Relaxed structures from a DFT study of the reaction Si2H6(g) + Cl* → SiH3* + SiH3Cl(g) (exchange with a surface group; the two bonds swap partners) at a surface Si atom on Cl-covered Si(111)

They can include metastable forms, forms that only their symmetry keeps from distorting, and reference structures, such as a clean host or a free molecule. Many lattices were held, and may come from another functional. Learned potentials proposed many of the starting structures, and made any amorphous part.

A slab (8 Cl, 12 H and 73 Si atoms), relaxed in r2SCAN+rVV10 with the first 27 atoms held:
93
Lattice="11.5311 0 0 -5.7655 9.9862 0 0 0 27.5" pbc="T T F"
H 0 0 6
H 3.844 0 6
H 7.687 0 6
H -1.922 3.329 6
H 1.922 3.329 6
H 5.765 3.329 6
H -3.844 6.657 6
H 0 6.657 6
H 3.844 6.657 6
Si 0 0 7.49
Si 3.844 0 7.49
Si 7.687 0 7.49
Si -1.922 3.329 7.49
Si 1.922 3.329 7.49
Si 5.765 3.329 7.49
Si -3.844 6.657 7.49
Si 0 6.657 7.49
Si 3.844 6.657 7.49
Si 0 2.219 8.275
Si 3.844 2.219 8.275
Si 7.687 2.219 8.275
Si -1.922 5.548 8.275
Si 1.922 5.548 8.275
Si 5.766 5.548 8.275
Si -3.844 8.877 8.275
Si 0 8.877 8.275
Si 3.844 8.877 8.275
Si 0.001 2.219 10.622
Si 3.845 2.223 10.621
Si 7.688 2.219 10.62
Si -1.92 5.545 10.622
Si 1.922 5.548 10.622
Si 5.765 5.55 10.622
Si -3.843 8.876 10.625
Si -0.001 8.876 10.622
Si 3.841 8.876 10.622
Si 1.926 1.112 11.405
Si 5.766 1.11 11.401
Si 9.61 1.109 11.402
Si 0.003 4.436 11.409
Si 3.845 4.442 11.408
Si 7.688 4.438 11.402
Si -1.92 7.762 11.406
Si 1.92 7.765 11.409
Si 5.762 7.769 11.406
Si 1.932 1.118 13.755
Si 5.767 1.11 13.75
Si 9.61 1.11 13.751
Si 0.009 4.434 13.761
Si 3.845 4.448 13.76
Si 7.688 4.437 13.751
Si -1.919 7.755 13.756
Si 1.915 7.763 13.76
Si 5.756 7.771 13.756
Si 0.009 0.009 14.525
Si 7.687 -0.001 14.533
Si -1.919 3.329 14.534
Si 5.767 3.33 14.535
Si 7.678 6.658 14.526
Si -1.916 9.976 14.524
Si 1.934 3.333 14.558
Si 0 6.647 14.559
Si 3.837 6.664 14.558
Si 0.013 0.012 16.875
Si 7.689 0 16.886
Si -1.92 3.328 16.887
Si 5.768 3.33 16.889
Si 1.937 3.357 16.918
Si 0.02 6.631 16.919
Si 3.814 6.655 16.917
Si 7.674 6.659 16.875
Si -1.913 9.973 16.872
Si 0.014 2.232 17.648
Si 3.854 2.198 17.643
Si -1.942 5.55 17.645
Si 5.749 5.553 17.65
Si -3.84 8.876 17.644
Si 0.008 8.859 17.647
Si 3.86 8.895 17.642
Si 7.69 2.218 17.655
Si 1.925 5.547 17.79
Cl 3.923 2.079 19.703
Cl 7.695 2.215 19.717
Cl 0.035 2.284 19.716
Cl -2.077 5.544 19.705
Cl 5.69 5.556 19.718
Cl 0.033 8.819 19.715
Cl -3.835 8.877 19.706
Cl 3.921 9.019 19.702
Si 1.926 5.549 20.163
H 2.723 4.399 20.636
H 0.533 5.434 20.637
H 2.524 6.814 20.635
